Relaxed structures from a DFT study of these cases:
- Ir (Fm-3m)
- pseudomorphic Ir on Au(111)

They can include metastable forms and reference structures, such as a clean host or a free molecule. Learned potentials proposed many of the starting structures, and made any amorphous part.

Whole layers (Au8Ir, net moment 0.7 μB), relaxed in r2SCAN+rVV10 with the first 2 atoms held:
9
Lattice="2.8996 0 0 1.4498 2.5112 0 0 0 38.6" pbc="T T F"
Au 1.45 0.837 2
Au 2.9 1.674 4.367
Au 0 0 6.728
Au 1.45 0.837 9.099
Au 2.9 1.674 11.47
Au 1.45 2.511 13.845
Au 1.45 0.837 16.211
Au 2.9 1.674 18.555
Ir 1.45 2.51 20.791

Whole layers (Au8Ir, net moment 0.8 μB), relaxed in r2SCAN+rVV10 with the first 2 atoms held:
9
Lattice="2.8996 0 0 1.4498 2.5112 0 0 0 38.6" pbc="T T F"
Au 1.45 0.837 2
Au 2.9 1.674 4.367
Au 1.45 2.511 6.729
Au 1.45 0.836 9.1
Au 2.901 1.673 11.471
Au 1.452 2.51 13.846
Au 1.453 0.835 16.215
Au 2.903 1.671 18.576
Ir 1.454 0.834 20.831

Whole layers (Au8Ir), relaxed in PBEsol with the first 2 atoms held:
9
Lattice="2.8872 0 0 1.4436 2.5004 0 0 0 38.4352" pbc="T T F"
Au 1.444 0.834 1.992
Au 2.887 1.667 4.349
Au 0 0 6.698
Au 1.444 0.833 9.059
Au 2.887 1.667 11.42
Au 0 0 13.784
Au 1.444 0.833 16.137
Au 2.887 1.667 18.469
Ir 0 0 20.682

Whole layers (Au8Ir, net moment 0.4 μB), relaxed in rev-vdW-DF2 with the first 2 atoms held:
9
Lattice="2.9225 0 0 1.4612 2.5309 0 0 0 38.9042" pbc="T T F"
Au 1.461 0.844 2.016
Au 2.922 1.687 4.402
Au 0 0 6.78
Au 1.461 0.844 9.171
Au 2.922 1.687 11.561
Au 0 0 13.956
Au 1.461 0.844 16.338
Au 2.922 1.687 18.697
Ir 0 0 20.933

Whole layers (Au8Ir, net moment 0.7 μB), relaxed in RPBE with the first 2 atoms held:
9
Lattice="2.9686 0 0 1.4843 2.5709 0 0 0 39.5179" pbc="T T F"
Au 1.484 0.857 2.048
Au 2.969 1.714 4.471
Au 0 0 6.888
Au 1.484 0.857 9.317
Au 2.969 1.714 11.747
Au 1.484 2.57 14.182
Au 1.484 0.856 16.606
Au 2.969 1.713 19.003
Ir 1.484 2.57 21.257

Whole layers (Au8Ir2, net moment 0.5 μB), relaxed in r2SCAN+rVV10 with the first 2 atoms held:
10
Lattice="2.8996 0 0 1.4498 2.5112 0 0 0 38.6" pbc="T T F"
Au 1.45 0.837 2
Au 2.9 1.674 4.367
Au 0 0 6.729
Au 1.449 0.837 9.1
Au 2.899 1.674 11.472
Au 2.899 0 13.846
Au 1.449 0.837 16.219
Au 2.899 1.674 18.576
Ir 2.899 0 20.845
Ir 1.449 0.837 22.852

Whole layers (Au8Ir2, net moment 0.6 μB), relaxed in r2SCAN+rVV10 with the first 2 atoms held:
10
Lattice="2.8996 0 0 1.4498 2.5112 0 0 0 38.6" pbc="T T F"
Au 1.45 0.837 2
Au 2.9 1.674 4.367
Au 0 0 6.729
Au 1.45 0.837 9.101
Au 2.9 1.674 11.473
Au 0 0 13.849
Au 1.45 0.837 16.218
Au 2.9 1.674 18.572
Ir 0 0 20.856
Ir 2.9 1.674 22.861

Whole layers (Au8Ir2), relaxed in PBEsol with the first 2 atoms held:
10
Lattice="2.8872 0 0 1.4436 2.5004 0 0 0 38.4352" pbc="T T F"
Au 1.444 0.834 1.992
Au 2.887 1.667 4.349
Au 2.887 0.001 6.699
Au 1.443 0.835 9.06
Au 2.886 1.669 11.421
Au 2.886 0.002 13.784
Au 1.442 0.836 16.147
Au 2.885 1.67 18.496
Ir 2.885 0.003 20.759
Ir 1.441 0.836 22.773

Whole layers (Au8Ir2), relaxed in rev-vdW-DF2 with the first 2 atoms held:
10
Lattice="2.9225 0 0 1.4612 2.5309 0 0 0 38.9042" pbc="T T F"
Au 1.461 0.844 2.016
Au 2.922 1.687 4.402
Au 0 0 6.78
Au 1.461 0.844 9.169
Au 2.922 1.687 11.559
Au 2.922 0 13.951
Au 1.46 0.843 16.342
Au 2.922 1.687 18.718
Ir 2.922 0 20.999
Ir 1.46 0.843 23.019

Whole layers (Au8Ir2), relaxed in RPBE with the first 2 atoms held:
10
Lattice="2.9686 0 0 1.4843 2.5709 0 0 0 39.5179" pbc="T T F"
Au 1.484 0.857 2.048
Au 2.969 1.714 4.471
Au 0 0 6.886
Au 1.484 0.857 9.311
Au 2.968 1.714 11.738
Au 2.968 0 14.169
Au 1.483 0.857 16.601
Au 2.967 1.714 19.016
Ir 4.451 2.571 21.317
Ir 1.482 0.857 23.33

Whole layers (Au8Ir3), relaxed in r2SCAN+rVV10 with the first 2 atoms held:
11
Lattice="2.8996 0 0 1.4498 2.5112 0 0 0 38.6" pbc="T T F"
Au 1.45 0.837 2
Au 2.9 1.674 4.367
Au 2.892 0.001 6.729
Au 1.433 0.839 9.103
Au 2.875 1.677 11.474
Au 2.866 0.004 13.851
Au 1.409 0.842 16.222
Au 2.853 1.679 18.581
Ir 2.85 0.005 20.863
Ir 1.401 0.842 22.922
Ir 2.85 1.679 24.991

Whole layers (Au8Ir3, net moment 1.7 μB), relaxed in r2SCAN+rVV10 with the first 2 atoms held:
11
Lattice="2.8996 0 0 1.4498 2.5112 0 0 0 38.6" pbc="T T F"
Au 1.45 0.837 2
Au 2.9 1.674 4.367
Au 2.899 0.005 6.729
Au 1.448 0.847 9.102
Au 2.897 1.69 11.474
Au 2.896 0.021 13.85
Au 1.445 0.863 16.221
Au 2.895 1.705 18.58
Ir 2.894 0.034 20.86
Ir 1.444 0.871 22.906
Ir 2.894 0.034 24.953

Whole layers (Au8Ir3), relaxed in PBEsol with the first 2 atoms held:
11
Lattice="2.8872 0 0 1.4436 2.5004 0 0 0 38.4352" pbc="T T F"
Au 1.444 0.834 1.992
Au 2.887 1.667 4.349
Au 2.882 0.003 6.697
Au 1.434 0.839 9.059
Au 2.875 1.675 11.418
Au 2.875 0.009 13.782
Au 1.434 0.844 16.142
Au 2.882 1.677 18.493
Ir 2.885 0.009 20.768
Ir 1.442 0.843 22.833
Ir 2.886 1.676 24.903

Whole layers (Au8Ir3), relaxed in rev-vdW-DF2 with the first 2 atoms held:
11
Lattice="2.9225 0 0 1.4612 2.5309 0 0 0 38.9042" pbc="T T F"
Au 1.461 0.844 2.016
Au 2.922 1.687 4.402
Au 2.916 0.001 6.78
Au 1.447 0.845 9.171
Au 2.901 1.69 11.561
Au 2.894 0.003 13.955
Au 1.426 0.848 16.344
Au 2.883 1.692 18.723
Ir 2.881 0.005 21.018
Ir 1.42 0.848 23.088
Ir 2.881 1.692 25.167

Whole layers (Au8Ir3), relaxed in RPBE with the first 2 atoms held:
11
Lattice="2.9686 0 0 1.4843 2.5709 0 0 0 39.5179" pbc="T T F"
Au 1.484 0.857 2.048
Au 2.969 1.714 4.471
Au 2.965 0 6.888
Au 1.476 0.858 9.318
Au 2.956 1.715 11.748
Au 2.952 0.002 14.182
Au 1.465 0.859 16.612
Au 2.948 1.716 19.03
Ir 2.947 0.002 21.348
Ir 1.463 0.859 23.418
Ir 2.947 1.716 25.498

Whole layers (Au8Ir, net moment 0.5 μB), relaxed in r2SCAN+rVV10 with the first 2 atoms held:
9
Lattice="2.8996 0 0 1.4498 2.5112 0 0 0 38.6" pbc="T T F"
Au 1.45 0.837 2
Au 2.9 1.674 4.367
Au 1.45 2.509 6.729
Au 1.45 0.833 9.103
Au 2.9 1.668 11.48
Au 1.45 2.503 13.852
Au 1.45 0.828 16.184
Ir 2.9 1.664 18.414
Au 1.45 2.501 20.663

Whole layers (Au8Ir, net moment 0.8 μB), relaxed in r2SCAN+rVV10 with the first 2 atoms held:
9
Lattice="2.8996 0 0 1.4498 2.5112 0 0 0 38.6" pbc="T T F"
Au 1.45 0.837 2
Au 2.9 1.674 4.367
Au 2.898 0.001 6.73
Au 1.447 0.839 9.106
Au 2.897 1.677 11.482
Au 2.896 0.003 13.854
Au 1.446 0.841 16.188
Ir 2.896 1.678 18.428
Au 1.446 0.841 20.699

Whole layers (Au8Ir), relaxed in PBEsol with the first 2 atoms held:
9
Lattice="2.8872 0 0 1.4436 2.5004 0 0 0 38.4352" pbc="T T F"
Au 1.444 0.834 1.992
Au 2.887 1.667 4.349
Au 1.444 2.499 6.699
Au 1.444 0.831 9.06
Au 2.887 1.663 11.424
Au 1.444 2.496 13.786
Au 1.444 0.829 16.112
Ir 2.887 1.663 18.34
Au 1.444 2.496 20.579

Whole layers (Au8Ir), relaxed in rev-vdW-DF2 with the first 2 atoms held:
9
Lattice="2.9225 0 0 1.4612 2.5309 0 0 0 38.9042" pbc="T T F"
Au 1.461 0.844 2.016
Au 2.922 1.687 4.402
Au 1.461 2.53 6.781
Au 1.461 0.84 9.173
Au 2.922 1.682 11.568
Au 1.461 2.525 13.958
Au 1.461 0.837 16.31
Ir 2.922 1.68 18.556
Au 1.461 2.524 20.817

Whole layers (Au8Ir, net moment 0.3 μB), relaxed in RPBE with the first 2 atoms held:
9
Lattice="2.9686 0 0 1.4843 2.5709 0 0 0 39.5179" pbc="T T F"
Au 1.484 0.857 2.048
Au 2.969 1.714 4.471
Au 1.484 2.57 6.888
Au 1.484 0.856 9.32
Au 2.969 1.712 11.756
Au 1.484 2.569 14.189
Au 1.484 0.855 16.575
Ir 2.969 1.712 18.834
Au 1.484 2.569 21.111
